Relaxed structures: Pm-3m TiTc(110) on F-43m AlSb(110)

2 cells of TiTc(110) on 1 of AlSb(110), with [1-10] along [1-10]; the film is strained by −0.2% and −0.2% in the plane and +0.4% along its normal. The learned potential PET-MAD placed the film on the substrate, for up to three pairs of terminations. DFT then relaxed up to 6 Å on each side of the interface, with the rest of the substrate held and the rest of the film rigid, and the same atoms of each slab alone.

The interface (11 Al, 11 Sb, 12 Tc and 12 Ti atoms), relaxed in r2SCAN+rVV10:
46
Lattice="4.3594 0 0 0 6.1652 0 0 0 50.4" pbc="T T F"
Sb 2.175 1.735 7.678
Al 4.353 0.486 8.488
Al 2.182 3.056 10.006
Sb 0.002 4.606 10.145
Al 4.359 0.02 12.304
Sb 2.181 1.57 12.259
Al 2.18 3.083 14.461
Sb 0 4.624 14.461
Al 0 0 16.641
Sb 2.18 1.541 16.641
Al 2.18 3.083 18.821
Sb 0 4.624 18.821
Al 0 0 21
Sb 2.18 1.541 21
Al 2.18 3.083 23.18
Sb 0 4.624 23.18
Sb 2.179 1.533 25.349
Al 4.358 0 25.356
Al 2.178 3.099 27.498
Sb 4.358 4.62 27.533
Sb 2.176 1.538 29.667
Al 4.356 5.885 29.875
Tc 4.356 1.562 31.765
Ti 2.176 3.077 31.985
Tc 4.356 4.486 31.961
Ti 2.176 6.052 31.956
Tc 2.176 1.458 34.021
Ti 4.356 2.982 34.098
Tc 2.176 4.56 34.09
Ti 4.356 6.1 34.065
Tc 4.356 1.463 36.23
Ti 2.176 2.996 36.243
Tc 4.356 4.547 36.245
Ti 2.176 6.101 36.252
Tc 2.176 1.464 38.409
Ti 4.355 3.006 38.404
Tc 2.176 4.547 38.409
Ti 4.355 6.088 38.404
Tc 4.355 1.462 40.591
Ti 2.175 3.005 40.57
Tc 4.355 4.545 40.591
Ti 2.175 6.088 40.57
Tc 2.175 1.459 42.725
Ti 4.356 2.998 42.666
Tc 2.175 4.542 42.725
Ti 4.356 6.08 42.666

The strained slab of Pm-3m TiTc(110) alone (12 Tc and 12 Ti atoms), relaxed in r2SCAN+rVV10:
24
Lattice="4.3594 0 0 0 6.1652 0 0 0 24" pbc="T T F"
Tc 4.356 1.449 6.568
Tc 4.356 4.532 6.568
Ti 2.177 2.99 6.657
Ti 2.175 6.072 6.657
Tc 2.176 1.45 8.734
Ti 4.356 2.991 8.747
Tc 2.176 4.533 8.734
Ti 4.356 6.074 8.747
Tc 4.356 1.451 10.914
Ti 2.176 2.992 10.936
Tc 4.356 4.533 10.914
Ti 2.176 6.075 10.937
Tc 2.177 1.451 13.092
Ti 4.355 2.992 13.087
Tc 2.177 4.533 13.092
Ti 4.355 6.075 13.087
Tc 4.356 1.448 15.274
Ti 2.175 2.991 15.253
Tc 4.356 4.531 15.274
Ti 2.175 6.074 15.253
Ti 4.356 2.985 17.349
Ti 4.356 6.067 17.349
Tc 2.175 1.446 17.408
Tc 2.175 4.528 17.408
